Relaxed surfaces of SnSbRh (F-43m)

Miller indices refer to the conventional cell with roughly a = 6.3 Å. A slab's termination, or an adsorbate's site, needn't be the most stable one. Unless it was free, the lattice is the bulk crystal's, which may come from another functional.

A (111) slab (2 Rh, 2 Sb and 2 Sn atoms), relaxed in RPBE with the first 4 atoms held:
6
Lattice="4.5946 0 0 -2.2973 3.979 0 0 0 19.9672" pbc="T T F"
Rh 2.297 1.326 8.108
Sn 0 0 9.046
Sb 2.297 1.326 10.921
Rh 0 0 11.859
Sb 0 2.653 7.198
Sn 0 2.653 12.805

A (111) slab (2 Rh, 2 Sb and 2 Sn atoms), relaxed in RPBE with the first 3 atoms held:
6
Lattice="4.5946 0 0 -2.2973 3.979 0 0 0 19.9672" pbc="T T F"
Sb 0 2.653 5.948
Rh 2.297 1.326 6.858
Sn 0 0 7.796
Sb 2.297 1.326 9.669
Rh 0 0 10.464
Sn 0 2.653 11.505

A (111) slab (2 Rh, 2 Sb and 2 Sn atoms), relaxed in RPBE with the first 3 atoms held:
6
Lattice="4.5946 0 0 -2.2973 3.979 0 0 0 19.9672" pbc="T T F"
Sn 0 2.653 5.912
Rh 0 0 6.858
Sb 2.297 1.326 7.796
Sn 0 0 9.678
Rh 2.297 1.326 10.456
Sb 0 2.653 11.459

A (111) slab with CO added as an adsorbate (1 C, 1 O, 6 Rh, 6 Sb and 6 Sn atoms), relaxed in RPBE with the first 9 atoms held:
20
Lattice="0 7.9581 0 -6.8919 3.979 0 0 0 19.9672" pbc="T T F"
Sn -4.595 2.653 5.912
Sn 0 2.653 5.912
Sn -2.297 6.632 5.912
Rh 0 0 6.858
Rh -2.297 3.979 6.858
Rh -4.595 7.958 6.858
Sb -2.297 1.326 7.796
Sb -4.595 5.305 7.796
Sb 0 5.305 7.796
Sn -2.297 3.915 9.658
Sn -4.54 7.989 9.658
Sn -0.055 7.989 9.658
Rh -4.595 5.304 10.418
Rh 0 5.304 10.418
Rh -2.297 9.283 10.737
Sb -2.298 6.432 11.481
Sb -6.721 6.73 11.481
Sb -4.766 10.709 11.481
C -2.298 9.279 12.623
O -2.297 9.277 13.789

A (111) slab with CO added as an adsorbate (1 C, 1 O, 6 Rh, 6 Sb and 6 Sn atoms), relaxed in RPBE with the first 9 atoms held:
20
Lattice="0 7.9581 0 -6.8919 3.979 0 0 0 19.9672" pbc="T T F"
Sb -4.595 2.653 5.948
Sb 0 2.653 5.948
Sb -2.297 6.632 5.948
Rh -2.297 1.326 6.858
Rh -4.595 5.305 6.858
Rh 0 5.305 6.858
Sn 0 0 7.796
Sn -2.297 3.979 7.796
Sn -4.595 7.958 7.796
Sb -2.297 1.391 9.668
Sb -4.538 5.273 9.667
Sb -0.056 5.273 9.668
Rh 0 0 10.413
Rh -4.595 7.959 10.413
Rh -2.298 3.98 10.769
Sn -6.706 6.525 11.595
Sn -2.297 6.845 11.595
Sn -4.78 10.504 11.595
C -2.297 3.979 12.648
O -2.298 3.978 13.819
